Relaxed point defects in Hg2CdTe2Se (Cmc21)

Each is one defect in a periodic cell, named by the atoms that it adds and removes. Nearby atoms may have rearranged, and its site needn't be the most stable one. Unless it was free, the lattice is the bulk crystal's, which may come from another functional.

One Hg vacancy (Cd16Hg31Se16Te32, charge -2), relaxed in r2SCAN+rVV10:
95
Lattice="0 -15.6001 0 -13.5337 -7.8 0 0 -7.8 -14.8241" pbc="T T T"
Hg -8.88 -26.168 -14.769
Hg -4.545 -25.918 -14.809
Hg -11.342 -22.071 -14.811
Hg -9.168 -18.064 -14.77
Hg -4.617 -18.109 -14.808
Hg -2.036 -21.886 -14.722
Te -11.35 -16.528 -14.093
Te -9.315 -13.201 -14.103
Se -13.277 -28.68 -14.023
Te -11.284 -24.755 -13.997
Se -6.784 -24.663 -13.959
Te -8.973 -20.776 -13.974
Te -4.545 -20.819 -13.971
Se -13.53 -20.719 -13.97
Te -2.186 -16.923 -13.978
Se -6.817 -16.848 -13.98
Te -4.607 -13.022 -13.968
Te -2.173 -9.074 -13.99
Cd -13.504 -28.463 -11.432
Hg -11.362 -16.98 -11.373
Hg -8.967 -13.048 -11.375
Cd -6.778 -24.576 -11.31
Cd -6.789 -16.753 -11.341
Cd -0.005 -12.85 -11.32
Hg -11.341 -24.772 -11.186
Hg -2.185 -16.965 -11.152
Hg -2.167 -9.15 -11.18
Hg -4.559 -20.861 -11.143
Hg -8.959 -20.837 -11.147
Hg -4.593 -13.064 -11.139
Se -13.531 -26.058 -10.264
Te -8.978 -26.018 -10.268
Te -11.331 -22.09 -10.274
Se -6.77 -22.139 -10.255
Te -2.175 -22.067 -10.262
Se -13.511 -18.229 -10.255
Te -9.014 -18.156 -10.269
Te -4.575 -18.172 -10.255
Te -11.318 -14.299 -10.295
Se -6.804 -14.322 -10.28
Te -4.547 -10.372 -10.251
Te -2.206 -14.281 -10.243
Cd -6.777 -22.219 -7.602
Cd -13.507 -18.327 -7.605
Cd -0.002 -18.317 -7.613
Cd -6.782 -14.411 -7.637
Hg -11.35 -14.224 -7.51
Hg -11.338 -22.026 -7.448
Hg -8.987 -18.126 -7.442
Hg -4.568 -18.124 -7.423
Hg -2.178 -14.229 -7.405
Hg -8.956 -10.338 -7.443
Hg -4.573 -10.326 -7.419
Hg -2.186 -6.425 -7.433
Se -6.775 -16.841 -6.562
Te -11.324 -24.699 -6.538
Te -8.98 -20.802 -6.522
Te -4.565 -20.807 -6.528
Se -13.516 -20.749 -6.514
Te -11.334 -16.886 -6.506
Te -2.197 -16.907 -6.503
Te -8.983 -13.013 -6.533
Te -4.568 -13.011 -6.535
Se -13.529 -12.939 -6.536
Te -2.19 -9.11 -6.532
Se -6.77 -9.043 -6.53
Cd -6.779 -16.778 -3.901
Cd -13.526 -12.828 -3.881
Cd -6.806 -8.947 -3.858
Cd -13.392 -20.762 -3.842
Hg -9.167 -20.932 -3.689
Hg -11.331 -16.993 -3.661
Hg -4.537 -13.062 -3.685
Hg -8.964 -13.017 -3.698
Hg -2.154 -9.183 -3.683
Hg -11.336 -8.925 -3.71
Hg -4.635 -5.276 -3.675
Hg -2.136 -16.946 -3.637
Se -6.765 -14.339 -2.85
Se -13.527 -18.287 -2.811
Te -8.953 -18.208 -2.819
Te -4.551 -18.175 -2.834
Te -11.334 -14.285 -2.829
Te -2.176 -14.263 -2.786
Se -13.472 -10.419 -2.816
Te -9.016 -10.355 -2.817
Te -4.567 -10.364 -2.832
Se -6.831 -6.514 -2.824
Te -2.212 -6.473 -2.849
Te -11.347 -22.072 -2.448
Cd -6.774 -14.436 -0.196
Cd -13.518 -18.456 -0.13
Cd -13.382 -10.451 -0.133
Cd -6.92 -6.558 -0.138
Hg -2.2 -6.42 -0.011
